Relaxed point defects in In2Si4O9 (P63/m)

Each is one defect in a periodic cell, named by the atoms that it adds and removes. Nearby atoms may have rearranged, and its site needn't be the most stable one. Unless it was free, the lattice is the bulk crystal's, which may come from another functional.

O in place of one In atom (In11O55Si24, charge +1), loosely relaxed in r2SCAN:
90
Lattice="0 0 9.5036 10.0834 5.8216 0 0 11.6433 0" pbc="T T T"
Si 6.643 11.7 0.012
In 0.244 5.417 0.154
In 3.03 9.557 0.5
In 6.913 15.44 0.53
O 5.088 11.926 0.819
O 4.366 7.159 0.891
O 0.649 10.112 0.926
O 1.098 0.934 0.961
O 6.994 10.273 0.997
O 3.9 4.714 1.091
O 1.938 6.364 1.078
O 9.982 9.569 1.145
O 8.778 5.881 1.186
O 7.455 12.787 1.182
O 2.25 2.948 2.248
O 9.82 12.222 2.213
Si 1.753 1.378 2.336
Si 3.687 3.724 2.315
O 8.064 8.211 2.33
Si 4.751 12.493 2.293
O 4.819 14.145 2.293
O 6.398 6.236 2.386
Si 8.021 6.559 2.404
Si 5.036 7.169 2.359
Si 6.991 9.507 2.388
Si 0.281 9.585 2.404
Si 8.404 13.072 2.428
O 8.899 14.649 2.399
Si 1.357 6.745 2.556
O 5.571 8.727 2.637
O 3.137 12.174 2.609
O 1.375 8.363 2.746
In 9.867 9.318 3.087
O 4.007 6.862 3.537
O 5.575 11.769 3.466
O 0.679 1.557 3.599
O 0.491 10.654 3.573
O 7.685 10.269 3.67
O 3.884 4.37 3.785
O 1.747 5.792 3.791
O 8.494 6.155 3.891
O 7.808 12.828 3.89
In 3.519 9.798 4.019
In 6.485 3.976 4.113
Si 6.805 11.678 4.747
Si 3.338 5.761 4.754
Si 10.013 5.948 4.792
In 3.424 2.113 5.398
In 6.892 7.612 5.454
O 5.822 10.461 5.549
In 9.948 13.633 5.524
O 4.889 5.628 5.649
O 1.475 11.64 5.639
O 2.835 7.106 5.733
O 6.096 12.963 5.73
O 9.512 7.31 5.809
O 9.297 16.39 5.831
O 2.565 4.617 5.9
O 8.103 11.461 5.922
O 1.956 9.238 6.878
Si 2.032 10.871 6.944
Si 3.059 8.012 7.027
Si 5.057 10.338 6.97
O 3.665 11.228 7.012
O 7.899 14.557 6.958
O 5.322 3.383 7.053
Si 5.384 5.028 7.068
O 7.007 5.379 7.094
O 4.528 8.771 7.051
Si 6.438 13.802 7.061
Si 8.398 16.128 7.13
Si 1.663 4.482 7.195
O 0.262 5.379 7.229
Si 8.709 10.835 7.233
O 1.153 2.924 7.262
Si 9.78 7.98 7.256
O 8.657 9.207 7.311
O 6.013 10.588 8.247
O 4.69 5.629 8.362
O 1.454 11.377 8.359
O 9.538 7.075 8.537
O 2.801 7.315 8.459
O 6.336 13.051 8.462
O 9.128 16.243 8.548
O 2.252 4.858 8.66
O 8.356 11.487 8.701
In 6.75 8.066 8.889
In 3.12 13.315 8.88
Si 3.433 5.99 9.478
Si 0.036 11.532 9.489

O in place of one In atom (In11O55Si24, charge +3), loosely relaxed in r2SCAN:
90
Lattice="0 0 9.5036 10.0834 5.8216 0 0 11.6433 0" pbc="T T T"
Si 0.001 11.473 0.045
In 0.307 5.723 0.09
In 8.488 8.679 0.223
In 3.244 9.476 0.446
In 6.952 15.629 0.551
O 4.427 7.21 0.756
O 5.148 11.831 0.894
O 0.861 1.01 0.974
O 4.065 4.774 1.023
O 0.579 10.138 0.964
O 7.038 10.089 0.971
O 2.059 6.349 1.083
O 9.97 9.783 1.066
O 7.543 12.649 1.145
O 8.568 5.917 1.201
O 2.309 3.046 1.932
Si 1.705 1.493 2.221
Si 3.773 3.759 2.207
O 9.969 12.27 2.177
O 4.852 14.153 2.221
Si 4.897 7.161 2.293
O 7.938 8.184 2.282
Si 4.705 12.512 2.29
Si 0.288 9.572 2.437
Si 8.484 13.001 2.394
O 8.916 14.61 2.432
Si 7.885 6.522 2.524
Si 6.843 9.458 2.482
O 3.065 12.251 2.461
O 6.24 6.249 2.573
Si 1.694 6.817 2.611
O 5.398 8.71 2.665
O 1.444 8.417 2.784
In 0.525 3.955 3.024
O 3.565 6.83 3.24
O 0.794 1.911 3.529
O 0.462 10.693 3.578
O 5.393 11.874 3.576
O 3.773 4.35 3.711
O 7.376 10.302 3.711
O 1.575 5.642 3.797
O 7.782 12.771 3.823
O 8.49 6.138 3.947
In 3.423 9.997 4.093
In 6.64 15.238 4.1
Si 6.739 11.629 4.729
Si 3.292 5.633 4.802
Si 9.927 5.788 4.886
In 3.365 13.564 5.331
O 4.848 5.621 5.549
In 6.722 7.714 5.522
In 9.921 13.585 5.502
O 5.727 10.501 5.626
O 2.781 7.049 5.666
O 1.435 11.571 5.655
O 6.156 12.986 5.715
O 2.544 4.53 5.91
O 9.492 7.156 5.867
O 8.093 11.385 5.875
O 9.273 16.224 5.858
O 1.894 9.2 6.89
O 5.307 3.371 7.021
Si 5.377 5.017 6.969
O 6.991 5.362 7.002
Si 3.002 7.97 6.979
O 4.469 8.723 7.031
Si 5.007 10.287 7.049
Si 1.957 10.834 7.009
O 3.595 11.183 7.145
Si 6.418 13.788 7.082
O 7.889 14.503 7.092
Si 1.666 4.406 7.232
O 0.269 5.328 7.222
Si 9.778 7.927 7.212
Si 8.714 10.816 7.19
Si 8.34 16.084 7.163
O 1.135 2.852 7.276
O 8.641 9.17 7.408
O 4.681 5.646 8.24
O 5.978 10.545 8.307
O 1.269 11.425 8.334
O 2.724 7.251 8.4
O 6.223 13.004 8.466
O 9.357 7.165 8.604
O 9.03 16.308 8.585
O 2.266 4.814 8.675
O 8.355 11.437 8.672
In 3.512 13.317 8.788
Si 3.495 5.989 9.39
Si 6.63 11.667 9.497

O in place of one In atom (In11O55Si24, charge -1), loosely relaxed in r2SCAN:
90
Lattice="0 0 9.5036 10.0834 5.8216 0 0 11.6433 0" pbc="T T T"
Si 6.724 11.69 0.023
Si 10.077 17.454 0.023
Si 3.406 5.758 0.077
In 9.446 8.914 0.521
In 6.637 15.324 0.702
In 3.344 9.957 0.75
O 8.595 6.037 0.951
O 4.377 6.984 0.969
O 7.533 10.257 1.006
O 7.681 12.811 0.997
O 0.735 1.343 1.134
O 4.081 4.46 1.113
O 0.559 10.386 1.113
O 2.061 5.941 1.186
O 5.425 11.755 1.243
O 8.27 8.27 2.293
O 5.645 8.742 2.318
O 3.076 12.131 2.325
O 2.217 2.969 2.408
Si 8.09 6.583 2.368
Si 5.081 7.18 2.411
O 1.432 8.228 2.376
Si 0.336 9.468 2.414
Si 7.082 9.512 2.386
O 9.825 12.05 2.378
Si 8.454 12.948 2.405
O 8.95 14.545 2.425
Si 1.702 1.411 2.471
Si 3.694 3.681 2.474
O 6.479 6.31 2.456
Si 1.363 6.565 2.473
Si 4.721 12.431 2.528
O 4.796 14.076 2.483
O 8.726 5.933 3.666
O 4.159 6.987 3.689
O 7.549 12.762 3.704
O 0.949 1.118 3.837
O 0.65 10.249 3.78
O 7.237 10.246 3.779
O 3.827 4.469 3.855
O 1.831 6.044 3.918
O 5.217 11.799 3.904
In 7.083 15.553 4.204
In 3.14 9.557 4.252
Si 0.034 11.577 4.794
Si 6.725 11.633 4.838
Si 3.317 5.84 4.876
In 10.077 13.174 5.336
In 6.857 8.148 5.411
In 3.161 2.425 5.455
O 8.208 11.442 5.743
O 9.103 16.212 5.697
O 4.822 5.713 5.787
O 9.473 7.038 5.822
O 2.824 7.288 5.822
O 5.898 10.414 5.922
O 1.382 11.355 5.892
O 6.215 12.946 5.882
O 2.536 4.727 6.03
O 0.304 5.562 6.815
O 8.628 9.191 6.947
O 1.152 2.898 6.987
Si 9.768 7.996 7.046
O 5.289 3.388 7.135
Si 5.403 5.028 7.098
O 7.02 5.355 7.142
Si 8.809 10.836 7.148
Si 8.399 16.096 7.14
O 3.632 11.182 7.196
Si 6.403 13.788 7.21
Si 3.021 7.975 7.26
O 4.508 8.708 7.347
Si 5.007 10.306 7.254
Si 2.014 10.849 7.257
O 7.861 14.539 7.287
Si 1.517 4.507 7.369
O 1.944 9.211 7.365
O 8.005 11.575 8.339
O 9.3 16.411 8.411
O 4.882 5.644 8.505
O 2.769 7.029 8.523
O 9.55 7.33 8.536
O 2.612 4.541 8.595
O 5.765 10.526 8.649
O 1.495 11.565 8.617
O 6.04 13.08 8.625
O 0.086 4.448 8.747
In 3.368 2.167 8.908
In 6.272 7.528 8.9
In 0.018 7.225 9.023

O in place of one In atom (In11O55Si24, charge -3), loosely relaxed in r2SCAN:
90
Lattice="0 0 9.5036 10.0834 5.8216 0 0 11.6433 0" pbc="T T T"
In 7.093 4.113 0.621
In 3.069 9.449 0.609
O 1.78 6.113 0.819
O 1.053 1.293 0.913
O 7.303 10.137 0.863
O 4.143 7.017 1.042
O 0.613 10.491 0.982
O 3.754 4.522 1.107
O 8.727 6.147 1.121
O 5.385 11.701 1.092
O 7.719 12.658 1.063
O 0.37 4.253 2.042
Si 1.114 5.639 2.24
O 4.888 14.075 2.213
O 8.95 14.688 2.18
O 6.449 6.316 2.284
Si 5.055 7.198 2.339
O 1.673 8.63 2.294
Si 0.377 9.59 2.293
Si 7.033 9.553 2.34
Si 4.729 12.434 2.339
Si 1.743 1.359 2.37
Si 3.782 3.641 2.429
O 5.57 8.773 2.368
O 3.108 12.049 2.364
Si 8.474 13.09 2.387
Si 8.057 6.699 2.458
O 8.118 8.324 2.563
O 9.926 12.447 2.64
O 2.411 2.815 2.672
O 2.111 5.795 3.509
O 0.738 1.133 3.605
O 7.259 10.545 3.56
O 0.432 10.308 3.732
O 4.189 4.411 3.793
O 8.509 6.01 3.835
O 4.347 6.952 3.763
O 5.255 12.032 3.806
O 7.615 13.026 3.765
In 3.006 9.432 3.997
In 9.99 9.453 4.042
In 6.752 15.495 4.167
Si 3.385 5.753 4.687
Si 6.731 11.738 4.736
Si 10.04 5.809 4.76
In 10.051 13.444 5.223
In 6.468 7.622 5.403
In 3.59 13.403 5.363
O 2.728 7.167 5.641
O 2.496 4.645 5.717
O 5.89 10.524 5.71
O 1.482 11.46 5.652
O 8.205 11.529 5.723
O 9.535 7.109 5.834
O 9.239 16.281 5.841
O 4.77 5.709 5.881
O 6.175 13.028 5.854
Si 3.04 7.975 7.003
O 4.508 8.728 6.971
Si 5.022 10.314 7.035
Si 2.017 10.859 7.036
O 3.641 11.207 7.045
Si 1.678 4.466 7.073
O 0.308 5.387 7.127
O 6.987 5.374 7.11
Si 9.765 8.004 7.129
O 1.943 9.215 7.058
O 8.645 9.23 7.132
Si 8.761 10.87 7.081
O 1.16 2.896 7.156
O 5.3 3.391 7.177
Si 5.367 5.031 7.213
Si 6.417 13.814 7.239
O 7.875 14.567 7.223
Si 8.381 16.138 7.176
O 1.377 11.541 8.332
O 2.543 4.634 8.411
O 2.829 7.146 8.358
O 5.86 10.476 8.392
O 8.177 11.496 8.426
O 9.483 7.273 8.526
O 4.84 5.608 8.601
O 6.173 12.996 8.579
O 9.104 16.423 8.577
In 3.014 2.069 8.917
In 6.927 8.194 8.884
In 0.247 7.385 9.016
Si 0.025 0.14 9.492
Si 3.33 5.813 9.495
Si 6.761 11.613 9.492

O in place of one In atom (In11O55Si24, charge +2, atomic moments summing to 0.7 μB), loosely relaxed in r2SCAN:
90
Lattice="0 0 9.5036 10.0834 5.8216 0 0 11.6433 0" pbc="T T T"
Si 10.051 17.31 0.032
In 0.331 5.635 0.167
In 8.464 8.764 0.194
In 3.183 9.419 0.433
In 6.941 15.562 0.496
O 4.465 7.136 0.764
O 5.138 11.921 0.807
O 0.553 10.105 0.901
O 0.869 0.968 1.007
O 6.99 10.142 0.992
O 3.952 4.673 1.051
O 2.085 6.358 1.094
O 9.981 9.717 1.147
O 7.539 12.677 1.145
O 8.573 5.879 1.17
O 2.193 2.944 2.228
O 7.887 8.167 2.211
O 9.981 12.272 2.199
Si 1.668 1.353 2.324
Si 3.661 3.709 2.285
Si 4.917 7.148 2.302
Si 4.699 12.483 2.261
O 4.774 14.126 2.282
Si 0.287 9.541 2.383
O 3.079 12.146 2.437
Si 8.49 12.994 2.397
O 8.914 14.595 2.406
Si 7.888 6.511 2.475
Si 6.825 9.469 2.484
O 6.252 6.221 2.567
Si 1.697 6.803 2.621
O 1.473 8.413 2.702
O 5.394 8.703 2.653
In 0.202 3.921 3.283
O 3.612 6.846 3.259
O 5.457 11.797 3.48
O 0.481 10.587 3.565
O 0.777 1.431 3.689
O 7.406 10.249 3.741
O 3.798 4.363 3.755
O 7.807 12.738 3.823
O 1.646 5.721 3.856
O 8.503 6.172 3.901
In 6.574 15.333 4.041
In 3.366 9.98 4.106
Si 10.067 5.944 4.738
Si 6.743 11.626 4.715
Si 3.253 5.684 4.784
In 3.364 2.008 5.346
In 6.817 7.655 5.486
In 9.962 13.733 5.471
O 4.83 5.671 5.558
O 5.703 10.527 5.609
O 1.524 11.576 5.639
O 2.794 7.102 5.688
O 6.134 13.005 5.651
O 9.335 16.358 5.792
O 2.561 4.568 5.939
O 9.523 7.211 5.86
O 8.056 11.415 5.908
O 7.906 14.579 6.943
O 5.327 3.387 6.961
Si 5.37 5.035 6.952
O 6.985 5.412 6.951
Si 3.031 7.991 7.009
O 1.914 9.222 6.955
Si 5.023 10.311 7.049
Si 1.974 10.862 7.018
Si 6.452 13.817 7.002
O 4.491 8.749 7.067
Si 8.374 16.165 7.058
Si 1.657 4.437 7.232
O 0.263 5.349 7.222
Si 9.792 7.945 7.219
Si 8.714 10.842 7.197
O 3.613 11.202 7.199
O 1.141 2.881 7.296
O 8.652 9.19 7.409
O 4.683 5.565 8.277
O 6.021 10.586 8.28
O 1.256 11.48 8.317
O 2.776 7.241 8.416
O 6.339 13.05 8.405
O 9.01 16.346 8.519
O 9.365 7.195 8.619
O 2.241 4.82 8.689
O 8.373 11.413 8.706
In 3.444 13.307 8.813
Si 3.492 5.947 9.423
Si 6.652 11.711 9.47

O in place of one In atom (In11O55Si24, charge -2, atomic moments summing to 0.8 μB), loosely relaxed in r2SCAN:
90
Lattice="0 0 9.5036 10.0834 5.8216 0 0 11.6433 0" pbc="T T T"
Si 0.016 0.028 0.043
Si 6.717 11.669 0.048
Si 3.381 5.743 0.056
In 9.877 9.173 0.712
In 3.485 9.961 0.75
In 6.662 15.294 0.703
O 8.62 6.041 0.992
O 4.324 6.955 0.977
O 0.534 10.312 1.04
O 7.434 10.319 1.046
O 7.643 12.841 1.01
O 4.032 4.423 1.086
O 0.852 1.191 1.167
O 2.006 5.914 1.152
O 5.36 11.776 1.238
O 5.598 8.745 2.302
O 2.237 2.914 2.444
O 6.45 6.282 2.426
Si 8.066 6.609 2.381
Si 5.063 7.172 2.392
O 1.423 8.218 2.366
O 8.171 8.256 2.381
Si 0.328 9.463 2.379
Si 7.06 9.504 2.392
O 9.809 12.056 2.371
Si 8.441 12.952 2.407
O 8.937 14.545 2.416
Si 1.718 1.351 2.529
Si 3.698 3.659 2.467
Si 1.349 6.558 2.457
O 3.098 12.09 2.454
O 4.812 14.071 2.489
Si 4.729 12.429 2.569
O 8.674 5.948 3.704
O 4.159 6.992 3.689
O 0.62 10.279 3.728
O 7.566 12.744 3.72
O 3.848 4.477 3.825
O 7.212 10.226 3.807
O 0.908 1.14 3.881
O 1.843 6.031 3.887
O 5.248 11.803 3.933
In 3.119 9.527 4.246
In 7.072 15.635 4.204
Si 3.331 5.844 4.849
Si 0.01 11.572 4.806
Si 6.744 11.619 4.866
In 9.989 13.164 5.288
In 6.923 8.185 5.399
In 3.147 2.43 5.467
O 9.085 16.187 5.694
O 4.837 5.7 5.762
O 2.836 7.274 5.811
O 8.213 11.436 5.779
O 9.471 6.988 5.909
O 5.905 10.411 5.942
O 1.381 11.302 5.859
O 6.233 12.946 5.9
O 2.57 4.716 5.999
O 0.335 5.607 6.652
O 1.156 2.909 6.934
O 8.625 9.179 6.919
O 5.287 3.385 7.134
Si 5.384 5.026 7.094
O 7.001 5.359 7.143
Si 9.775 7.996 7.102
Si 8.388 16.115 7.146
Si 3.018 7.961 7.25
Si 2.006 10.83 7.24
Si 8.873 10.826 7.197
O 3.623 11.165 7.171
Si 6.402 13.785 7.228
Si 1.497 4.54 7.306
O 4.495 8.7 7.348
Si 4.997 10.29 7.255
O 7.855 14.555 7.327
O 1.933 9.191 7.354
O 7.986 11.574 8.347
O 9.281 16.484 8.4
O 0.059 4.525 8.517
O 4.846 5.636 8.49
O 2.732 7.018 8.509
O 2.57 4.531 8.569
O 9.634 7.406 8.623
O 1.497 11.562 8.582
O 6.023 13.078 8.638
O 5.727 10.523 8.663
In 3.344 2.14 8.896
In 6.407 7.504 8.884
In 0.022 7.343 8.958

Si in place of one O atom (In12O53Si25, charge +2), loosely relaxed in r2SCAN:
90
Lattice="0 0 9.5036 10.0834 5.8216 0 0 11.6433 0" pbc="T T T"
Si 6.695 11.651 0.063
Si 0.934 2.38 0.347
In 6.687 15.164 0.608
In 3.432 9.92 0.687
O 1.815 5.928 0.848
In 9.516 10.197 0.814
O 3.825 4.357 0.897
O 8.751 6.125 0.996
O 4.19 6.876 1.032
O 5.215 11.786 0.997
O 0.484 10.329 1.101
O 7.495 12.852 1.132
O 7.338 10.372 1.211
Si 1.359 6.604 2.241
O 9.78 12.056 2.197
O 6.467 6.253 2.347
Si 5.065 7.135 2.349
O 1.41 8.235 2.278
O 5.545 8.725 2.273
O 3.007 12.178 2.301
O 4.782 14.093 2.322
Si 1.634 1.461 2.442
Si 3.695 3.7 2.362
Si 8.096 6.612 2.39
Si 0.314 9.464 2.447
Si 4.656 12.452 2.362
O 8.115 8.25 2.455
Si 6.99 9.447 2.505
Si 8.397 12.978 2.456
O 8.942 14.531 2.495
O 2.228 3.019 2.657
O 4.087 4.609 3.612
O 1.973 5.986 3.569
O 8.671 5.932 3.721
O 4.277 7.073 3.744
O 5.271 11.822 3.691
O 0.852 1.168 3.813
O 0.681 10.27 3.77
O 7.199 10.19 3.897
O 7.703 12.663 3.852
In 0.369 3.98 4.143
In 6.531 4.104 4.091
In 3.328 9.525 4.139
Si 3.388 5.867 4.681
Si 0.027 11.581 4.782
Si 6.654 11.591 4.818
In 6.849 7.955 5.42
In 9.828 13.555 5.392
In 3.465 13.304 5.475
O 2.388 4.69 5.567
O 2.813 7.191 5.704
O 9.269 16.179 5.716
O 4.753 5.594 5.752
O 5.719 10.459 5.802
O 6.045 12.954 5.759
O 9.44 7.004 5.945
O 1.467 11.476 5.865
O 8.035 11.45 6.006
O 1.185 2.901 6.941
Si 1.694 4.48 6.996
O 6.996 5.367 6.983
O 7.882 14.488 6.987
Si 8.325 16.07 6.991
Si 5.385 5.011 7.086
Si 3.069 7.945 7.087
Si 9.845 7.96 7.141
O 1.938 9.153 7.125
Si 6.42 13.749 7.093
O 5.355 3.375 7.163
O 0.303 5.341 7.197
O 4.537 8.674 7.234
Si 5.019 10.268 7.222
Si 2.011 10.792 7.204
Si 8.768 10.793 7.245
O 8.713 9.144 7.267
O 3.624 11.129 7.304
O 2.661 4.63 8.257
O 2.768 7.113 8.431
O 9.041 16.313 8.408
O 4.89 5.696 8.466
O 5.948 10.446 8.525
O 6.345 12.944 8.472
O 1.37 11.286 8.604
In 3.422 2.304 8.747
O 9.917 7.293 8.712
O 8.348 11.325 8.743
In 0.381 7.69 8.796
In 6.436 7.544 8.884
Si 3.367 5.77 9.427
Si 9.943 17.172 9.442

Si in place of one O atom (In12O53Si25, charge +4), loosely relaxed in r2SCAN:
90
Lattice="0 0 9.5036 10.0834 5.8216 0 0 11.6433 0" pbc="T T T"
Si 0.026 11.633 0.019
In 3.311 9.516 0.524
In 6.912 4.101 0.558
In 10.025 9.749 0.736
O 1.807 6.119 0.793
O 0.651 10.171 0.798
O 5.21 11.753 0.845
O 7.146 10.216 0.926
O 3.736 4.509 0.96
O 1.137 0.963 1.08
O 4.173 7.028 1.06
O 8.82 5.898 1.274
O 7.223 12.93 1.605
Si 5.63 12.714 2.079
O 4.876 14.149 2.112
Si 1.356 6.646 2.244
Si 0.388 9.479 2.214
Si 3.701 3.652 2.293
O 6.429 6.278 2.333
O 1.509 8.284 2.343
O 9.785 12.205 2.259
Si 8.052 6.647 2.445
Si 5.055 7.154 2.373
O 8.1 8.274 2.362
Si 7.044 9.539 2.38
O 8.989 14.675 2.429
O 2.33 2.757 2.545
Si 1.621 1.281 2.575
O 5.538 8.783 2.56
Si 8.483 13.123 2.615
O 1.974 5.917 3.524
O 0.712 10.42 3.536
O 4.034 4.503 3.641
O 7.377 10.448 3.639
O 5.515 12.097 3.557
O 0.483 1.329 3.759
O 4.243 7.092 3.792
O 8.392 6.051 3.931
Si 2.242 11.078 3.924
In 0.191 4.067 4.135
In 6.505 4.052 4.144
O 7.9 12.919 4.091
In 4.102 9.265 4.243
Si 3.284 5.751 4.715
Si 6.781 11.703 4.742
Si 9.825 6.007 4.856
In 3.828 13.642 5.238
O 5.625 10.481 5.437
In 7.001 7.651 5.543
O 1.555 11.443 5.485
In 9.912 13.523 5.486
O 2.312 4.561 5.585
O 2.641 7.083 5.689
O 4.67 5.566 5.787
O 6.07 12.937 5.844
O 9.319 16.303 5.785
O 7.982 11.339 5.944
O 9.455 7.123 6.049
O 4.397 8.747 6.677
O 6.968 5.368 6.934
Si 4.943 10.299 6.9
Si 2.962 7.966 6.978
O 1.886 9.234 6.991
Si 2.003 10.856 7.018
O 3.605 11.223 7.048
Si 1.645 4.463 7.056
Si 5.333 5.012 7.135
O 0.237 5.334 7.15
O 7.884 14.556 7.063
Si 8.367 16.138 7.097
O 1.165 2.886 7.227
O 5.302 3.36 7.19
Si 8.707 10.795 7.242
Si 6.433 13.787 7.173
O 8.637 9.162 7.315
Si 9.796 7.991 7.368
O 5.875 10.362 8.188
O 1.277 11.566 8.224
O 2.598 4.799 8.272
O 2.911 7.327 8.438
O 4.905 5.702 8.526
O 6.282 12.935 8.516
O 9.032 16.445 8.516
O 8.204 11.428 8.648
O 9.509 7.283 8.782
In 0.117 7.603 8.812
In 3.249 1.929 8.935
In 6.713 7.735 8.868
Si 6.582 11.433 9.295
Si 3.358 5.859 9.421

Si in place of one O atom (In12O53Si25, charge -2), loosely relaxed in r2SCAN:
90
Lattice="0 0 9.5036 10.0834 5.8216 0 0 11.6433 0" pbc="T T T"
Si 9.968 5.906 0.004
Si 6.847 11.643 0.009
In 3.461 9.316 0.398
In 0.04 3.733 0.582
In 6.293 3.91 0.649
O 8.013 12.772 0.83
O 8.421 6.081 0.889
O 7.488 10.192 0.916
O 1.855 5.984 0.961
O 0.566 1.367 1.082
O 3.863 4.405 1.081
O 4.157 6.894 1.074
O 0.393 10.447 1.069
O 5.84 11.922 1.342
Si 3.01 11.439 1.867
O 5.554 8.738 2.23
Si 1.38 6.659 2.332
O 1.439 8.307 2.266
Si 7.037 9.488 2.302
Si 8.498 13.007 2.348
Si 1.544 1.329 2.417
O 6.38 6.237 2.379
Si 7.997 6.58 2.363
Si 5.029 7.158 2.385
O 8.092 8.216 2.446
Si 0.328 9.548 2.373
O 8.968 14.584 2.421
O 2.151 2.913 2.478
Si 3.632 3.627 2.476
O 9.862 12.117 2.508
Si 4.849 12.437 2.486
O 4.828 14.12 2.488
O 8.625 5.846 3.628
O 7.53 12.823 3.604
O 1.978 6.045 3.679
O 7.18 10.302 3.67
O 0.732 1.213 3.811
O 3.943 4.506 3.776
O 4.287 7.03 3.792
O 0.598 10.25 3.798
O 5.275 11.907 3.968
In 0.059 4.052 4.059
In 3.347 9.996 4.129
In 6.784 15.339 4.137
Si 10.011 5.795 4.75
Si 3.356 5.85 4.766
Si 6.774 11.656 4.772
In 6.431 7.948 5.349
In 0.259 7.967 5.379
In 3.297 13.481 5.501
O 8.317 11.432 5.568
O 2.437 4.674 5.739
O 2.722 7.198 5.749
O 9.147 16.215 5.738
O 9.351 7.052 5.779
O 1.374 11.469 5.836
O 4.733 5.711 5.875
O 5.992 10.503 5.945
O 6.363 12.989 5.855
O 1.079 2.87 6.984
Si 9.695 7.967 7.028
O 8.601 9.205 7.011
Si 8.75 10.833 6.988
O 5.338 3.372 7.07
Si 1.653 4.425 7.109
O 0.278 5.331 7.118
O 6.983 5.386 7.141
Si 3.055 7.966 7.122
O 4.529 8.718 7.082
Si 8.361 16.136 7.137
Si 5.367 5.002 7.15
O 1.913 9.19 7.152
Si 5.026 10.306 7.214
Si 1.973 10.838 7.183
O 3.612 11.174 7.172
Si 6.433 13.792 7.22
O 7.886 14.563 7.295
O 8.093 11.493 8.279
O 2.869 7.014 8.382
O 9.222 16.404 8.437
O 2.461 4.566 8.477
O 9.433 7.265 8.453
O 1.404 11.547 8.52
O 4.851 5.486 8.597
O 5.741 10.551 8.631
O 6.146 13.029 8.601
In 9.834 13.461 8.826
In 6.928 7.611 8.86
In 3.291 13.162 9.047
Si 3.313 5.726 9.494

Si in place of one O atom (In12O53Si25, charge +3, atomic moments summing to 0.6 μB), loosely relaxed in r2SCAN:
90
Lattice="0 0 9.5036 10.0834 5.8216 0 0 11.6433 0" pbc="T T T"
Si 0.051 11.612 0.026
In 3.359 10.033 0.642
In 7.068 15.695 0.572
In 9.931 9.634 0.719
O 1.827 6.192 0.845
O 4.235 7.088 0.827
O 0.657 10.167 0.901
O 7.245 10.266 0.926
O 5.288 11.727 0.923
O 3.784 4.605 1.023
O 1.093 0.991 1.059
O 8.808 5.9 1.206
O 7.245 13.063 1.702
Si 5.664 12.759 2.118
O 4.798 14.127 2.069
O 6.45 6.257 2.205
Si 5.076 7.143 2.187
Si 3.658 3.651 2.285
Si 1.345 6.657 2.302
O 8.125 8.272 2.347
Si 0.441 9.518 2.344
Si 7.033 9.521 2.338
O 9.781 12.24 2.295
Si 8.057 6.642 2.391
O 5.563 8.738 2.381
O 2.252 2.819 2.452
O 1.524 8.288 2.507
Si 1.6 1.307 2.551
O 9.04 14.723 2.591
Si 8.509 13.173 2.709
O 1.945 5.861 3.553
O 4.248 6.91 3.558
O 7.327 10.422 3.618
O 0.765 10.515 3.629
O 5.545 12.18 3.618
O 3.984 4.387 3.688
O 0.465 1.37 3.758
O 8.393 6.025 3.866
In 6.434 4.129 4.134
In 3.74 9.032 4.067
Si 2.348 11.314 4.073
In 0.188 4.052 4.154
O 7.933 12.88 4.169
Si 3.336 5.728 4.656
Si 9.806 5.984 4.829
Si 6.787 11.631 4.779
In 3.956 13.39 5.128
O 2.864 7.242 5.513
In 6.966 7.824 5.459
O 5.637 10.436 5.466
O 1.452 11.56 5.607
In 9.844 13.511 5.59
O 2.38 4.716 5.704
O 4.773 5.554 5.681
O 9.268 16.283 5.763
O 8.02 11.251 5.93
O 6.09 12.86 5.931
O 9.351 7.12 6.001
Si 2.989 7.97 6.949
O 1.918 9.236 6.911
Si 4.949 10.278 6.909
O 6.971 5.349 6.994
O 4.454 8.709 6.982
Si 2.008 10.856 7.033
O 3.61 11.218 7.031
O 1.14 2.855 7.105
Si 1.641 4.436 7.096
Si 5.347 4.979 7.071
O 7.878 14.537 7.075
Si 8.37 16.123 7.103
O 5.297 3.34 7.183
O 0.249 5.316 7.199
Si 6.429 13.776 7.219
Si 9.765 7.969 7.317
O 8.63 9.152 7.349
Si 8.723 10.778 7.263
O 5.86 10.423 8.216
O 2.694 7.123 8.264
O 1.368 11.464 8.339
O 2.499 4.615 8.434
O 4.788 5.687 8.397
O 9.097 16.395 8.502
O 8.203 11.477 8.615
O 6.277 12.984 8.602
O 9.584 7.234 8.718
In 6.391 7.614 8.766
In 3.207 2.041 8.886
In 0.264 7.611 8.859
Si 6.617 11.438 9.293
Si 3.306 5.843 9.398
